Relaxed structures from a DFT study of an N vacancy near the interface of pseudomorphic Al0.25Ga0.75N on GaN(0001)

They can include metastable forms and reference structures, such as a clean host or a free molecule. Learned potentials proposed many of the starting structures, and made any amorphous part.

A periodic cell (Al20Ga140N159, charge +1), relaxed in HSE06:
319
Lattice="12.7344 0 0 0 11.0283 0 0 0 25.7721" pbc="T T T"
N 0 1.841 0.711
N 3.185 1.838 0.665
N 6.368 1.841 0.711
N 9.551 1.839 0.667
N 1.59 4.595 0.711
N 4.779 4.594 0.709
N 7.957 4.595 0.71
N 11.144 4.595 0.711
N 0 7.353 0.667
N 3.184 7.355 0.711
N 6.367 7.354 0.665
N 9.551 7.356 0.71
N 1.594 10.109 0.711
N 4.774 10.109 0.709
N 7.961 10.11 0.711
N 11.14 10.109 0.711
Ga 1.597 0.923 1.339
Ga 4.771 0.922 1.34
Ga 7.964 0.923 1.342
Ga 11.138 0.923 1.341
Ga 3.184 3.671 1.338
Ga 9.551 3.672 1.341
Ga 1.587 6.437 1.339
Ga 4.78 6.437 1.338
Ga 7.954 6.438 1.339
Ga 11.147 6.438 1.34
Ga 0 9.185 1.339
Ga 6.367 9.185 1.34
Ga 0.001 3.677 1.353
Ga 6.367 3.677 1.353
Ga 3.184 9.191 1.351
Ga 9.551 9.191 1.353
N 1.593 0.921 3.293
N 4.773 0.921 3.294
N 7.96 0.921 3.295
N 11.14 0.921 3.294
N -0.001 3.677 3.302
N 3.183 3.675 3.293
N 6.367 3.676 3.302
N 9.55 3.675 3.294
N 1.589 6.435 3.293
N 4.777 6.435 3.293
N 7.957 6.435 3.293
N 11.143 6.435 3.294
N -0.001 9.189 3.294
N 3.183 9.191 3.301
N 6.367 9.189 3.294
N 9.55 9.191 3.302
Ga 0 1.838 3.933
Ga 3.183 1.839 3.936
Ga 6.367 1.838 3.934
Ga 9.55 1.839 3.937
Ga 1.592 4.596 3.933
Ga 4.774 4.596 3.933
Ga 7.959 4.596 3.933
Ga 11.141 4.596 3.933
Ga -0.001 7.353 3.936
Ga 3.183 7.352 3.932
Ga 6.367 7.353 3.936
Ga 9.55 7.352 3.933
Ga 1.591 10.11 3.932
Ga 4.776 10.11 3.933
Ga 7.957 10.11 3.934
Ga 11.143 10.11 3.934
N -0.001 1.838 5.889
N 3.183 1.838 5.891
N 6.366 1.838 5.89
N 9.55 1.838 5.892
N 1.591 4.595 5.889
N 4.774 4.595 5.889
N 7.958 4.596 5.889
N 11.141 4.596 5.889
N -0.001 7.353 5.89
N 3.183 7.352 5.888
N 6.366 7.352 5.891
N 9.55 7.352 5.889
N 1.59 10.11 5.889
N 4.775 10.11 5.889
N 7.958 10.11 5.89
N 11.142 10.11 5.889
Ga 1.59 0.919 6.524
Ga 4.774 0.919 6.525
Ga 7.957 0.919 6.526
Ga 11.142 0.919 6.525
Ga 3.182 3.677 6.524
Ga 6.366 3.676 6.525
Ga 9.55 3.677 6.525
Ga 12.733 3.676 6.525
Ga 1.591 6.433 6.524
Ga 4.774 6.433 6.524
Ga 7.958 6.433 6.525
Ga 11.141 6.433 6.525
Ga 3.182 9.19 6.524
Ga 6.366 9.191 6.525
Ga 9.55 9.191 6.525
Ga 12.733 9.191 6.524
N 1.589 0.919 8.482
N 4.774 0.919 8.482
N 7.957 0.919 8.484
N 11.14 0.919 8.483
N 3.182 3.676 8.482
N 6.366 3.676 8.485
N 9.549 3.676 8.483
N 12.732 3.676 8.485
N 1.59 6.433 8.481
N 4.774 6.433 8.481
N 7.957 6.433 8.483
N 11.14 6.433 8.482
N 3.182 9.19 8.483
N 6.365 9.19 8.483
N 9.549 9.19 8.485
N 12.732 9.191 8.482
Ga 3.182 1.838 9.112
Ga 6.365 1.837 9.116
Ga 9.549 1.838 9.114
Ga 12.732 1.837 9.116
Ga 1.591 4.596 9.114
Ga 4.772 4.596 9.115
Ga 7.959 4.595 9.117
Ga 11.139 4.595 9.116
Ga 3.182 7.35 9.114
Ga 6.365 7.352 9.113
Ga 9.549 7.351 9.116
Ga 12.733 7.352 9.112
Ga 1.589 10.11 9.114
Ga 4.774 10.11 9.115
Ga 7.956 10.11 9.116
Ga 11.142 10.11 9.116
N 3.181 1.837 11.071
N 6.365 1.835 11.078
N 9.548 1.838 11.074
N 12.731 1.835 11.078
N 1.592 4.596 11.075
N 4.771 4.595 11.076
N 7.96 4.595 11.079
N 11.137 4.596 11.078
N 3.181 7.348 11.074
N 9.549 7.35 11.077
N 6.365 7.352 11.071
N 12.732 7.352 11.07
N 1.587 10.11 11.075
N 4.775 10.11 11.076
N 7.954 10.111 11.079
N 11.142 10.111 11.079
Ga 1.591 0.919 11.707
Ga 4.77 0.919 11.707
Ga 7.959 0.92 11.707
Ga 11.138 0.92 11.711
Ga 3.181 3.674 11.707
Ga 6.364 3.676 11.697
Ga 9.549 3.672 11.711
Ga 12.733 3.676 11.696
Ga 1.587 6.434 11.706
Ga 4.774 6.434 11.707
Ga 7.955 6.434 11.707
Ga 11.143 6.434 11.707
Ga 3.18 9.189 11.694
Ga 6.364 9.187 11.707
Ga 9.549 9.19 11.697
Ga 12.732 9.187 11.707
N 12.732 3.676 13.649
N 3.179 9.188 13.647
N 1.618 0.936 13.673
N 4.743 0.935 13.676
N 7.985 0.935 13.681
N 11.106 0.938 13.682
N 3.181 3.641 13.672
N 9.548 3.637 13.683
N 6.365 3.674 13.654
N 1.559 6.45 13.671
N 4.803 6.449 13.672
N 7.927 6.449 13.674
N 11.169 6.45 13.674
N 6.364 9.155 13.676
N 9.546 9.191 13.654
N 12.731 9.155 13.672
Ga -0.001 1.841 14.281
Al 3.179 1.839 14.267
Ga 6.362 1.838 14.276
Al 9.544 1.835 14.274
Ga 1.588 4.595 14.282
Ga 4.772 4.594 14.282
Ga 7.955 4.595 14.282
Ga 11.144 4.595 14.282
Al 6.364 7.349 14.268
Ga 3.18 7.352 14.281
Ga 9.549 7.353 14.282
Al 12.733 7.352 14.268
Ga 1.59 10.107 14.281
Ga 4.767 10.105 14.279
Ga 7.956 10.107 14.276
Ga 11.141 10.106 14.282
N 3.181 1.838 16.167
N 9.535 1.83 16.2
N 12.73 1.873 16.245
N 1.56 4.576 16.243
N 4.806 4.573 16.245
N 7.927 4.578 16.246
N 11.17 4.577 16.246
N 3.182 7.384 16.242
N 6.365 7.351 16.168
N 9.547 7.391 16.246
N 12.733 7.352 16.167
N 1.619 10.091 16.242
N 4.739 10.089 16.241
N 11.11 10.092 16.245
N 6.365 1.867 16.258
N 7.981 10.094 16.259
Ga 1.597 0.92 16.839
Ga 4.754 0.915 16.835
Ga 7.948 0.914 16.828
Ga 11.142 0.917 16.836
Al 0 3.678 16.838
Ga 3.181 3.668 16.841
Al 6.367 3.679 16.836
Ga 9.548 3.679 16.836
Ga 1.583 6.436 16.842
Ga 4.778 6.434 16.84
Ga 7.949 6.44 16.841
Ga 11.149 6.441 16.839
Ga 0 9.18 16.841
Al 3.177 9.185 16.837
Ga 6.351 9.175 16.836
Al 9.553 9.192 16.836
N -0.001 3.679 18.734
N 6.383 3.657 18.732
N 3.181 9.186 18.732
N 9.54 9.215 18.733
N 1.629 0.935 18.799
N 4.745 0.929 18.797
N 11.114 0.936 18.799
N 3.186 3.636 18.801
N 9.55 3.647 18.799
N 4.811 6.446 18.801
N 1.558 6.452 18.801
N 7.926 6.453 18.801
N 11.17 6.465 18.8
N 6.361 9.156 18.797
N 12.73 9.156 18.801
Al 3.181 1.841 19.407
Ga 6.345 1.839 19.4
Ga 0.024 1.853 19.411
Al 9.673 1.91 19.444
Ga 1.589 4.595 19.409
Ga 4.779 4.588 19.409
Ga 7.951 4.599 19.415
Ga 11.166 4.614 19.411
Al 6.365 7.346 19.408
Al 0.003 7.357 19.407
Ga 3.182 7.356 19.408
Ga 9.545 7.363 19.41
Ga 1.598 10.102 19.409
Ga 4.756 10.098 19.41
Ga 7.947 10.089 19.401
Ga 11.141 10.102 19.415
N 3.188 1.838 21.293
N 9.549 1.839 21.288
N 6.38 1.869 21.342
N 0.001 7.353 21.294
N 6.369 7.356 21.293
N 7.991 10.106 21.343
N 0.001 1.877 21.363
N 1.561 4.576 21.363
N 4.812 4.574 21.361
N 7.929 4.58 21.364
N 11.175 4.579 21.363
N 3.185 7.388 21.363
N 9.55 7.396 21.362
N 1.625 10.091 21.364
N 4.742 10.09 21.361
N 11.112 10.093 21.364
Ga 1.603 0.922 21.975
Ga 4.764 0.919 21.971
Ga 7.967 0.925 21.98
Ga 11.148 0.917 21.982
Al 0.003 3.679 21.976
Ga 3.184 3.668 21.974
Al 6.37 3.681 21.97
Ga 9.551 3.684 21.982
Ga 1.585 6.438 21.974
Ga 4.783 6.438 21.973
Ga 7.951 6.444 21.976
Ga 11.152 6.444 21.975
Ga 0.004 9.18 21.976
Al 3.181 9.188 21.974
Ga 6.36 9.182 21.972
Al 9.555 9.194 21.97
N 1.627 0.94 23.925
N 4.745 0.941 23.92
N 7.996 0.941 23.922
N 11.108 0.941 23.926
N 3.185 3.638 23.925
N 9.552 3.637 23.925
N 0 3.678 23.864
N 6.369 3.673 23.857
N 1.558 6.454 23.926
N 4.811 6.453 23.924
N 7.925 6.454 23.925
N 11.176 6.455 23.925
N -0.001 9.152 23.926
N 3.185 9.191 23.863
N 6.37 9.154 23.92
N 9.548 9.194 23.858
Ga 0.003 1.846 24.537
Al 3.185 1.84 24.542
Ga 6.368 1.845 24.537
Al 9.553 1.84 24.547
Ga 1.589 4.594 24.535
Ga 4.781 4.593 24.533
Ga 7.953 4.594 24.535
Ga 11.15 4.595 24.537
Al 0.001 7.353 24.544
Ga 3.184 7.358 24.534
Al 6.367 7.353 24.542
Ga 9.551 7.36 24.534
Ga 1.597 10.107 24.535
Ga 4.771 10.107 24.533
Ga 7.964 10.107 24.537
Ga 11.138 10.106 24.535

A periodic cell (Al20Ga140N159, net moment 1 μB), relaxed in HSE06:
319
Lattice="12.7344 0 0 0 11.0283 0 0 0 25.7721" pbc="T T T"
N 3.175 1.835 0.669
N 6.36 1.837 0.711
N 9.545 1.836 0.666
N 12.726 1.837 0.706
N 1.583 4.591 0.711
N 4.77 4.59 0.713
N 7.953 4.59 0.709
N 11.137 4.59 0.706
N 6.361 7.347 0.67
N 12.727 7.349 0.666
N 3.177 7.351 0.712
N 9.544 7.351 0.712
N 1.586 10.105 0.711
N 4.765 10.104 0.717
N 7.954 10.105 0.711
N 11.134 10.108 0.708
Ga 1.588 0.919 1.334
Ga 4.763 0.919 1.336
Ga 7.957 0.919 1.334
Ga 11.131 0.919 1.335
Ga 3.176 3.668 1.336
Ga 6.362 3.673 1.347
Ga 9.545 3.668 1.335
Ga 12.727 3.673 1.345
Ga 1.58 6.433 1.335
Ga 4.773 6.432 1.337
Ga 7.948 6.432 1.335
Ga 11.141 6.432 1.333
Ga 6.361 9.181 1.336
Ga 9.544 9.188 1.346
Ga 12.727 9.182 1.334
Ga 3.175 9.186 1.35
N 1.589 0.919 3.292
N 4.769 0.919 3.293
N 7.957 0.919 3.292
N 11.137 0.919 3.292
N 3.179 3.673 3.293
N 6.364 3.675 3.3
N 9.547 3.673 3.292
N 12.73 3.675 3.298
N 1.586 6.433 3.292
N 4.773 6.433 3.294
N 7.953 6.433 3.292
N 11.141 6.432 3.291
N 3.179 9.189 3.302
N 6.363 9.187 3.293
N 9.547 9.189 3.299
N 12.73 9.187 3.291
Ga 3.18 1.837 3.933
Ga 6.364 1.836 3.929
Ga 9.547 1.837 3.933
Ga 12.731 1.836 3.929
Ga 1.589 4.595 3.929
Ga 4.771 4.594 3.93
Ga 7.956 4.595 3.93
Ga 11.138 4.595 3.929
Ga 3.18 7.35 3.931
Ga 6.364 7.351 3.933
Ga 9.547 7.35 3.928
Ga 12.731 7.351 3.932
Ga 1.587 10.109 3.93
Ga 4.773 10.108 3.93
Ga 7.955 10.109 3.929
Ga 11.14 10.109 3.929
N 0 1.839 5.886
N 3.183 1.839 5.888
N 6.367 1.838 5.886
N 9.55 1.839 5.888
N 1.592 4.596 5.886
N 4.774 4.596 5.886
N 7.959 4.596 5.886
N 11.142 4.596 5.886
N 0 7.353 5.887
N 3.183 7.352 5.888
N 6.366 7.353 5.888
N 9.55 7.353 5.885
N 1.591 10.11 5.886
N 4.775 10.11 5.886
N 7.958 10.11 5.886
N 11.142 10.11 5.886
Ga 1.592 0.92 6.523
Ga 4.775 0.919 6.523
Ga 7.958 0.92 6.522
Ga 11.143 0.92 6.522
Ga 0 3.678 6.522
Ga 3.183 3.677 6.523
Ga 6.367 3.677 6.522
Ga 9.55 3.678 6.522
Ga 1.592 6.434 6.523
Ga 4.775 6.434 6.524
Ga 7.959 6.434 6.523
Ga 11.142 6.435 6.522
Ga 0 9.191 6.522
Ga 3.183 9.191 6.524
Ga 6.366 9.191 6.523
Ga 9.55 9.191 6.521
N 1.596 0.921 8.478
N 4.778 0.921 8.479
N 7.961 0.922 8.478
N 11.146 0.921 8.477
N 0.003 3.68 8.479
N 3.187 3.679 8.479
N 6.369 3.679 8.48
N 9.553 3.68 8.478
N 1.594 6.436 8.479
N 4.778 6.435 8.48
N 7.961 6.437 8.479
N 11.144 6.438 8.477
N 0.003 9.193 8.478
N 3.186 9.192 8.482
N 6.369 9.193 8.479
N 9.552 9.193 8.479
Ga 0.005 1.84 9.113
Ga 3.188 1.841 9.115
Ga 6.37 1.84 9.115
Ga 9.554 1.841 9.111
Ga 1.597 4.598 9.116
Ga 4.777 4.598 9.118
Ga 7.961 4.6 9.114
Ga 11.145 4.601 9.113
Ga 0.003 7.355 9.114
Ga 3.187 7.353 9.117
Ga 6.369 7.356 9.116
Ga 9.552 7.354 9.117
Ga 1.593 10.112 9.116
Ga 4.779 10.113 9.118
Ga 7.96 10.112 9.115
Ga 11.146 10.111 9.113
N 0.01 1.841 11.068
N 3.192 1.842 11.069
N 6.373 1.84 11.071
N 9.559 1.844 11.064
N 1.602 4.601 11.073
N 4.78 4.6 11.075
N 7.963 4.603 11.071
N 11.148 4.605 11.069
N 0.005 7.357 11.068
N 3.189 7.352 11.075
N 6.371 7.358 11.072
N 9.554 7.356 11.074
N 1.595 10.114 11.073
N 4.783 10.115 11.076
N 7.961 10.115 11.071
N 11.149 10.111 11.069
Ga 1.602 0.924 11.71
Ga 4.782 0.924 11.715
Ga 7.967 0.925 11.705
Ga 11.152 0.922 11.7
Ga 0.006 3.682 11.697
Ga 3.191 3.678 11.714
Ga 6.373 3.678 11.703
Ga 9.556 3.685 11.7
Ga 1.595 6.438 11.712
Ga 4.783 6.437 11.715
Ga 7.961 6.44 11.714
Ga 11.148 6.442 11.712
Ga 0.005 9.193 11.711
Ga 3.189 9.193 11.701
Ga 6.374 9.194 11.717
Ga 9.553 9.197 11.703
N 0.008 3.684 13.645
N 3.189 9.192 13.649
N 1.635 0.941 13.67
N 4.761 0.941 13.677
N 8.005 0.947 13.662
N 11.132 0.938 13.655
N 3.194 3.646 13.675
N 6.377 3.674 13.653
N 9.559 3.661 13.656
N 1.567 6.455 13.673
N 4.814 6.452 13.677
N 7.935 6.458 13.676
N 11.175 6.464 13.673
N 0.005 9.162 13.672
N 6.377 9.165 13.679
N 9.55 9.202 13.653
Al 9.574 1.854 14.236
Ga 0.013 1.847 14.282
Al 3.197 1.841 14.276
Ga 6.39 1.837 14.301
Ga 1.6 4.599 14.288
Ga 4.79 4.593 14.298
Ga 7.963 4.6 14.288
Ga 11.153 4.606 14.283
Al 0.006 7.36 14.275
Ga 3.191 7.355 14.291
Al 6.373 7.36 14.279
Ga 9.553 7.368 14.296
Ga 1.599 10.113 14.288
Ga 4.779 10.112 14.291
Ga 7.966 10.132 14.304
Ga 11.145 10.114 14.287
N 9.62 1.882 16.108
N 3.201 1.838 16.169
N 0.024 1.883 16.238
N 1.574 4.581 16.245
N 7.934 4.581 16.248
N 11.189 4.603 16.24
N 0.005 7.362 16.17
N 3.19 7.383 16.248
N 6.371 7.359 16.173
N 1.624 10.094 16.246
N 4.743 10.09 16.245
N 11.11 10.099 16.246
N 6.401 1.856 16.264
N 4.826 4.567 16.258
N 9.546 7.411 16.258
N 7.986 10.133 16.267
Ga 1.614 0.926 16.845
Ga 4.785 0.918 16.849
Ga 11.156 0.935 16.823
Al 0.009 3.686 16.838
Ga 3.194 3.666 16.849
Ga 9.569 3.687 16.825
Ga 1.587 6.44 16.848
Ga 11.149 6.458 16.848
Al 3.183 9.187 16.845
Ga 12.732 9.19 16.847
Ga 8.064 0.985 16.915
Al 6.387 3.652 16.862
Ga 4.791 6.431 16.852
Ga 7.951 6.442 16.851
Ga 6.368 9.193 16.851
Al 9.534 9.222 16.862
N 12.731 3.684 18.733
N 3.162 9.172 18.738
N 1.619 0.933 18.804
N 4.712 0.913 18.801
N 11.124 0.939 18.785
N 3.181 3.628 18.807
N 6.392 3.586 18.761
N 9.561 3.663 18.787
N 1.548 6.45 18.806
N 4.805 6.416 18.811
N 7.914 6.44 18.809
N 11.155 6.48 18.806
N 6.327 9.123 18.803
N 12.711 9.158 18.805
N 9.479 9.253 18.76
Al 9.592 1.869 19.332
Ga 6.385 1.702 19.446
Al 3.174 1.831 19.411
Ga 0.007 1.853 19.405
Ga 4.795 4.546 19.413
Ga 1.586 4.591 19.408
Ga 7.945 4.574 19.409
Ga 11.154 4.616 19.405
Ga 3.179 7.342 19.41
Al 6.354 7.333 19.413
Ga 9.518 7.388 19.411
Al 12.724 7.359 19.408
Ga 1.583 10.1 19.408
Ga 4.742 10.087 19.412
Ga 11.108 10.11 19.408
Ga 7.845 10.181 19.451
N 9.515 1.82 21.23
N 3.17 1.83 21.301
N 6.355 7.342 21.303
N 12.724 7.348 21.298
N 6.347 1.868 21.404
N 12.719 1.873 21.362
N 1.551 4.571 21.367
N 4.799 4.565 21.37
N 7.916 4.57 21.366
N 11.164 4.571 21.362
N 3.174 7.38 21.368
N 9.539 7.386 21.368
N 1.611 10.085 21.367
N 4.726 10.08 21.372
N 7.974 10.074 21.409
N 11.096 10.086 21.365
Ga 1.584 0.917 21.971
Ga 4.747 0.91 21.984
Ga 7.946 0.911 21.977
Ga 11.114 0.919 21.951
Ga 3.174 3.659 21.973
Al 6.357 3.671 21.977
Ga 9.536 3.656 21.951
Al 12.725 3.673 21.969
Ga 1.574 6.432 21.971
Ga 4.771 6.426 21.972
Ga 7.941 6.432 21.972
Ga 11.138 6.434 21.968
Al 3.168 9.181 21.974
Ga 6.344 9.167 21.985
Al 9.54 9.182 21.977
Ga 12.721 9.178 21.97
N 1.614 0.934 23.927
N 4.728 0.931 23.938
N 7.987 0.936 23.931
N 11.093 0.938 23.911
N 3.174 3.631 23.93
N 9.542 3.625 23.911
N 6.359 3.673 23.87
N 12.725 3.672 23.862
N 1.547 6.448 23.928
N 4.8 6.446 23.929
N 7.917 6.447 23.929
N 11.167 6.447 23.925
N 6.353 9.143 23.939
N 12.723 9.147 23.927
N 3.171 9.184 23.867
N 9.544 9.184 23.87
Al 3.171 1.833 24.543
Ga 6.357 1.839 24.53
Al 9.542 1.834 24.54
Ga 12.721 1.839 24.524
Ga 1.578 4.588 24.53
Ga 4.771 4.587 24.533
Ga 7.948 4.586 24.527
Ga 11.137 4.586 24.523
Al 6.357 7.344 24.544
Al 12.724 7.348 24.538
Ga 3.174 7.351 24.531
Ga 9.543 7.352 24.532
Ga 1.585 10.102 24.53
Ga 4.758 10.099 24.538
Ga 7.954 10.101 24.529
Ga 11.128 10.105 24.527

A periodic cell (Al20Ga140N159, charge -1), relaxed in HSE06:
319
Lattice="12.7344 0 0 0 11.0283 0 0 0 25.7721" pbc="T T T"
N 3.168 1.833 0.674
N 6.355 1.834 0.711
N 9.542 1.834 0.665
N 12.72 1.835 0.703
N 1.577 4.589 0.712
N 4.765 4.588 0.718
N 7.951 4.586 0.708
N 11.132 4.587 0.702
N 3.172 7.348 0.715
N 6.356 7.342 0.674
N 9.541 7.348 0.714
N 12.723 7.348 0.665
N 1.581 10.102 0.713
N 4.759 10.1 0.723
N 7.949 10.101 0.71
N 11.13 10.107 0.707
Ga 1.581 0.917 1.331
Ga 4.759 0.917 1.332
Ga 7.952 0.916 1.326
Ga 11.127 0.918 1.331
Ga 3.171 3.666 1.334
Ga 6.359 3.67 1.341
Ga 9.542 3.665 1.331
Ga 12.721 3.67 1.339
Ga 1.575 6.431 1.332
Ga 4.768 6.429 1.336
Ga 7.946 6.427 1.332
Ga 11.137 6.428 1.328
Ga 3.17 9.184 1.349
Ga 6.358 9.178 1.331
Ga 9.54 9.186 1.339
Ga 12.722 9.181 1.329
N 1.587 0.918 3.291
N 4.768 0.918 3.292
N 7.956 0.918 3.288
N 11.135 0.918 3.29
N 3.177 3.672 3.293
N 6.362 3.675 3.298
N 9.546 3.672 3.29
N 12.728 3.674 3.295
N 1.584 6.432 3.291
N 4.771 6.432 3.295
N 7.952 6.431 3.292
N 11.14 6.431 3.288
N 3.176 9.187 3.303
N 6.362 9.185 3.292
N 9.546 9.188 3.296
N 12.728 9.186 3.29
Ga 3.178 1.836 3.93
Ga 6.363 1.835 3.925
Ga 9.545 1.836 3.928
Ga 12.729 1.836 3.926
Ga 1.587 4.594 3.926
Ga 4.77 4.594 3.927
Ga 7.955 4.594 3.926
Ga 11.137 4.594 3.926
Ga 3.178 7.349 3.93
Ga 9.546 7.35 3.924
Ga 6.362 7.35 3.931
Ga 12.729 7.35 3.929
Ga 1.585 10.108 3.928
Ga 4.771 10.108 3.927
Ga 7.953 10.108 3.924
Ga 11.138 10.108 3.925
N 0.002 1.84 5.883
N 3.185 1.84 5.885
N 6.368 1.839 5.882
N 9.552 1.84 5.884
N 1.593 4.598 5.883
N 4.776 4.597 5.884
N 7.96 4.598 5.883
N 11.143 4.598 5.882
N 0.001 7.354 5.884
N 3.184 7.353 5.887
N 6.367 7.354 5.886
N 9.551 7.354 5.881
N 1.593 10.111 5.884
N 4.776 10.111 5.884
N 7.959 10.111 5.882
N 11.144 10.111 5.882
Ga 1.594 0.921 6.521
Ga 4.777 0.92 6.522
Ga 7.96 0.921 6.52
Ga 11.145 0.921 6.519
Ga 0.002 3.679 6.519
Ga 3.185 3.678 6.523
Ga 6.368 3.678 6.52
Ga 9.552 3.679 6.52
Ga 1.593 6.435 6.523
Ga 4.777 6.435 6.525
Ga 7.96 6.436 6.521
Ga 11.143 6.437 6.52
Ga 0.001 9.192 6.521
Ga 3.185 9.192 6.524
Ga 6.368 9.193 6.522
Ga 9.551 9.192 6.519
N 1.602 0.923 8.474
N 4.783 0.923 8.475
N 7.965 0.924 8.472
N 11.151 0.923 8.472
N 0.009 3.683 8.474
N 3.191 3.681 8.477
N 6.372 3.681 8.475
N 9.557 3.685 8.473
N 1.599 6.438 8.477
N 4.782 6.438 8.479
N 7.964 6.441 8.475
N 11.148 6.442 8.473
N 0.008 9.195 8.474
N 3.191 9.195 8.481
N 6.372 9.196 8.476
N 9.556 9.195 8.473
Ga 0.011 1.844 9.11
Ga 3.194 1.843 9.117
Ga 6.374 1.843 9.115
Ga 9.559 1.845 9.108
Ga 1.602 4.601 9.118
Ga 4.783 4.601 9.121
Ga 7.964 4.604 9.113
Ga 11.151 4.605 9.111
Ga 0.007 7.358 9.115
Ga 3.191 7.356 9.121
Ga 6.373 7.359 9.12
Ga 9.556 7.358 9.118
Ga 1.598 10.115 9.118
Ga 4.784 10.116 9.121
Ga 7.964 10.115 9.115
Ga 11.149 10.112 9.111
N 0.021 1.847 11.06
N 3.202 1.846 11.068
N 6.381 1.844 11.065
N 9.568 1.85 11.056
N 1.61 4.605 11.072
N 4.788 4.604 11.074
N 7.966 4.611 11.063
N 11.158 4.614 11.061
N 0.013 7.361 11.066
N 3.197 7.356 11.075
N 6.377 7.363 11.072
N 9.559 7.361 11.072
N 1.602 10.118 11.071
N 4.791 10.119 11.075
N 7.967 10.119 11.065
N 11.155 10.112 11.061
Ga 1.612 0.929 11.713
Ga 4.794 0.929 11.724
Ga 7.975 0.93 11.707
Ga 11.164 0.924 11.691
Ga 0.013 3.687 11.697
Ga 3.2 3.682 11.72
Ga 6.382 3.68 11.71
Ga 9.563 3.696 11.692
Ga 1.602 6.443 11.717
Ga 4.791 6.44 11.723
Ga 7.968 6.445 11.72
Ga 11.154 6.449 11.716
Ga 0.011 9.198 11.715
Ga 3.197 9.198 11.707
Ga 6.383 9.2 11.726
Ga 9.557 9.203 11.71
N 11.154 0.938 13.632
N 0.017 3.691 13.641
N 9.569 3.682 13.633
N 1.649 0.946 13.668
N 4.777 0.946 13.678
N 8.022 0.957 13.65
N 3.205 3.651 13.676
N 6.388 3.676 13.653
N 1.575 6.46 13.674
N 4.823 6.454 13.68
N 7.942 6.465 13.677
N 11.181 6.476 13.672
N 0.013 9.168 13.671
N 3.198 9.196 13.651
N 6.388 9.173 13.682
N 9.554 9.212 13.653
Al 9.599 1.87 14.209
Al 3.213 1.845 14.282
Ga 6.414 1.837 14.327
Ga 0.023 1.852 14.283
Ga 1.61 4.602 14.294
Ga 4.806 4.593 14.311
Ga 7.972 4.604 14.295
Ga 11.16 4.616 14.285
Al 0.013 7.367 14.281
Ga 3.2 7.359 14.299
Al 6.383 7.368 14.288
Ga 9.557 7.381 14.309
Ga 1.608 10.118 14.294
Ga 4.789 10.117 14.302
Ga 11.149 10.122 14.292
Ga 7.975 10.152 14.331
N 9.694 1.927 16.041
N 3.216 1.84 16.17
N 0.05 1.892 16.233
N 1.588 4.587 16.246
N 7.942 4.584 16.249
N 11.208 4.627 16.236
N 0.013 7.372 16.172
N 6.376 7.363 16.176
N 1.63 10.098 16.248
N 4.746 10.091 16.249
N 11.112 10.107 16.246
N 6.428 1.849 16.273
N 4.843 4.563 16.268
N 3.199 7.383 16.253
N 9.548 7.427 16.267
N 7.99 10.16 16.278
Ga 11.169 0.952 16.816
Al 0.018 3.694 16.838
Ga 9.589 3.693 16.818
Ga 1.629 0.932 16.851
Ga 4.809 0.922 16.861
Al 6.407 3.629 16.886
Ga 3.207 3.664 16.856
Ga 1.591 6.445 16.853
Ga 4.802 6.428 16.862
Ga 7.955 6.444 16.86
Ga 11.152 6.475 16.855
Al 3.189 9.188 16.852
Ga 6.383 9.205 16.865
Al 9.52 9.249 16.885
Ga 12.731 9.201 16.853
Ga 8.169 1.05 17.013
N 0.001 3.693 18.732
N 3.144 9.159 18.743
N 1.612 0.933 18.809
N 4.671 0.898 18.803
N 11.15 0.946 18.777
N 6.401 3.534 18.783
N 3.178 3.622 18.813
N 9.582 3.689 18.779
N 1.541 6.45 18.811
N 4.799 6.389 18.82
N 7.908 6.431 18.816
N 11.148 6.499 18.812
N 6.291 9.086 18.806
N 12.698 9.163 18.81
N 9.437 9.283 18.782
Al 9.544 1.846 19.219
Al 3.166 1.824 19.415
Ga 0.001 1.858 19.402
Ga 4.811 4.511 19.417
Ga 1.588 4.59 19.409
Ga 7.946 4.553 19.404
Ga 11.152 4.627 19.402
Ga 3.179 7.33 19.411
Al 6.344 7.317 19.416
Ga 9.499 7.412 19.411
Al 12.717 7.366 19.41
Ga 1.572 10.101 19.408
Ga 4.728 10.076 19.41
Ga 11.083 10.123 19.401
Ga 6.405 1.567 19.487
Ga 7.738 10.257 19.491
N 9.49 1.807 21.182
N 3.156 1.825 21.31
N 6.345 7.33 21.312
N 12.717 7.347 21.303
N 12.708 1.872 21.365
N 1.546 4.568 21.371
N 4.79 4.559 21.379
N 7.908 4.563 21.369
N 11.16 4.568 21.364
N 3.167 7.375 21.374
N 9.532 7.379 21.374
N 1.601 10.082 21.372
N 4.714 10.072 21.382
N 11.085 10.083 21.366
N 6.32 1.867 21.454
N 7.961 10.049 21.458
Ga 11.087 0.923 21.923
Ga 9.527 3.634 21.923
Ga 1.57 0.915 21.969
Ga 4.734 0.904 21.993
Ga 7.932 0.901 21.968
Ga 3.168 3.654 21.973
Al 6.348 3.663 21.98
Al 12.717 3.67 21.965
Ga 1.566 6.429 21.969
Ga 4.763 6.417 21.971
Ga 7.936 6.422 21.968
Ga 11.128 6.428 21.963
Al 3.159 9.177 21.974
Ga 6.333 9.156 21.994
Al 9.529 9.175 21.979
Ga 12.708 9.18 21.965
N 1.604 0.93 23.931
N 7.983 0.933 23.938
N 11.082 0.936 23.901
N 3.167 3.627 23.936
N 9.537 3.618 23.901
N 6.352 3.675 23.881
N 12.72 3.669 23.862
N 1.54 6.444 23.931
N 4.791 6.442 23.935
N 7.911 6.443 23.932
N 11.162 6.443 23.927
N 12.716 9.144 23.928
N 3.161 9.179 23.872
N 9.543 9.177 23.88
N 4.714 0.923 23.953
N 6.34 9.135 23.954
Al 3.162 1.829 24.544
Ga 6.351 1.835 24.52
Al 9.534 1.83 24.534
Ga 12.709 1.834 24.514
Ga 1.571 4.585 24.526
Ga 4.764 4.584 24.533
Ga 7.946 4.581 24.52
Ga 11.127 4.58 24.512
Ga 3.167 7.347 24.529
Al 6.351 7.337 24.544
Ga 9.537 7.347 24.529
Al 12.717 7.345 24.534
Ga 1.577 10.098 24.527
Ga 4.748 10.093 24.541
Ga 7.948 10.096 24.518
Ga 11.122 10.106 24.519
